Relaxed structures: Pnma Sb2Se3(100) on Pnma Bi2S3(100)

1 cell of Sb2Se3(100) on 1 of Bi2S3(100), with [010] along [010]; the film is strained by −0.1% and −4.6% in the plane and +2.9% along its normal. The learned potential PET-MAD placed the film on the substrate, for up to three pairs of terminations. DFT then relaxed up to 6 Å on each side of the interface, with the rest of the substrate held and the rest of the film rigid, and the same atoms of each slab alone.

The interface (16 Bi, 24 S, 16 Sb and 24 Se atoms), relaxed in r2SCAN+rVV10:
80
Lattice="3.9862 0 0 0 11.1017 0 0 0 60.48" pbc="T T F"
S 0.989 2.112 6.782
Bi 2.981 0.486 7.54
S 2.98 5.05 7.74
S 0.99 9.658 8.761
Bi 0.987 3.841 8.954
Bi 2.984 7.551 9.528
S 2.982 1.465 9.884
S 0.989 6.193 10.709
Bi 0.99 10.809 11.115
S 2.984 9.006 11.759
S 0.997 3.408 12.574
Bi 2.99 5.189 13.187
S 2.99 0.631 13.623
S 0.997 6.979 14.455
Bi 0.997 1.936 14.846
Bi 2.99 9.166 15.178
S 2.99 4.123 15.569
S 0.997 10.471 16.4
Bi 0.997 5.913 16.837
S 2.99 7.694 17.45
S 0.997 2.143 18.263
Bi 2.99 0.362 18.876
S 2.99 4.92 19.313
S 0.997 9.674 20.145
Bi 0.997 3.615 20.536
Bi 2.99 7.487 20.867
S 2.99 1.428 21.258
S 0.997 6.182 22.09
Bi 0.997 10.739 22.527
S 2.99 8.958 23.14
S 0.999 3.421 23.959
Bi 2.993 5.212 24.586
S 2.991 0.639 25.004
S 0.999 6.991 25.823
Bi 0.998 1.959 26.208
Bi 2.99 9.224 26.604
S 2.992 4.126 26.961
S 0.998 10.485 27.828
Bi 0.998 5.979 28.203
S 2.99 7.713 28.856
Se 0.97 2.041 29.791
Sb 2.957 0.229 30.548
Se 2.966 4.895 30.829
Se 0.97 9.488 31.782
Sb 0.973 3.503 32.035
Sb 2.962 7.267 32.729
Se 2.963 1.345 32.922
Se 0.97 5.955 33.977
Sb 0.971 10.543 34.17
Se 2.964 8.788 34.972
Se 0.963 3.247 35.969
Sb 2.957 4.999 36.771
Se 2.957 0.404 36.978
Se 0.966 6.896 37.956
Sb 0.965 1.742 38.207
Sb 2.96 9.099 38.899
Se 2.958 3.919 39.154
Se 0.968 10.411 40.143
Sb 0.968 5.83 40.349
Se 2.96 7.582 41.139
Se 0.966 2.023 42.136
Sb 2.958 0.277 42.945
Se 2.959 4.87 43.142
Se 0.961 9.476 44.129
Sb 0.964 3.536 44.369
Sb 2.955 7.279 45.079
Se 2.959 1.354 45.331
Se 0.96 5.958 46.311
Sb 0.963 10.548 46.515
Se 2.958 8.794 47.313
Se 0.963 3.247 48.31
Sb 2.951 5.044 49.155
Se 2.954 0.326 49.403
Se 0.968 6.926 50.354
Sb 0.96 1.78 50.539
Se 2.956 3.881 51.473
Sb 2.96 9.288 51.529
Sb 0.963 5.883 52.723
Se 0.967 10.556 52.777
Se 2.959 7.517 53.669

The strained slab of Pnma Sb2Se3(100) alone (16 Sb and 24 Se atoms), relaxed in r2SCAN+rVV10:
40
Lattice="3.9862 0 0 0 11.1017 0 0 0 38.4" pbc="T T F"
Se 0.954 1.991 7.193
Sb 2.946 0.359 8.143
Se 2.946 5.024 8.077
Sb 0.953 3.76 9.327
Se 0.954 9.472 9.382
Sb 2.946 7.349 10.32
Se 2.947 1.401 10.504
Se 0.954 5.898 11.45
Sb 0.953 10.613 11.709
Se 2.948 8.806 12.541
Se 0.959 3.251 13.522
Sb 2.954 5.003 14.324
Se 2.954 0.408 14.53
Se 0.963 6.9 15.508
Sb 0.961 1.746 15.759
Sb 2.957 9.102 16.451
Se 2.955 3.922 16.706
Se 0.965 10.415 17.696
Sb 0.964 5.834 17.901
Se 2.956 7.585 18.692
Se 0.962 2.027 19.688
Sb 2.955 0.28 20.497
Se 2.955 4.874 20.694
Se 0.958 9.48 21.682
Sb 0.961 3.54 21.921
Sb 2.951 7.283 22.631
Se 2.956 1.358 22.884
Se 0.956 5.962 23.863
Sb 0.96 10.552 24.067
Se 2.954 8.798 24.866
Se 0.959 3.251 25.863
Sb 2.947 5.047 26.707
Se 2.951 0.33 26.955
Se 0.964 6.929 27.906
Sb 0.956 1.784 28.091
Se 2.953 3.885 29.025
Sb 2.957 9.292 29.081
Sb 0.96 5.887 30.276
Se 0.964 10.559 30.329
Se 2.955 7.521 31.222
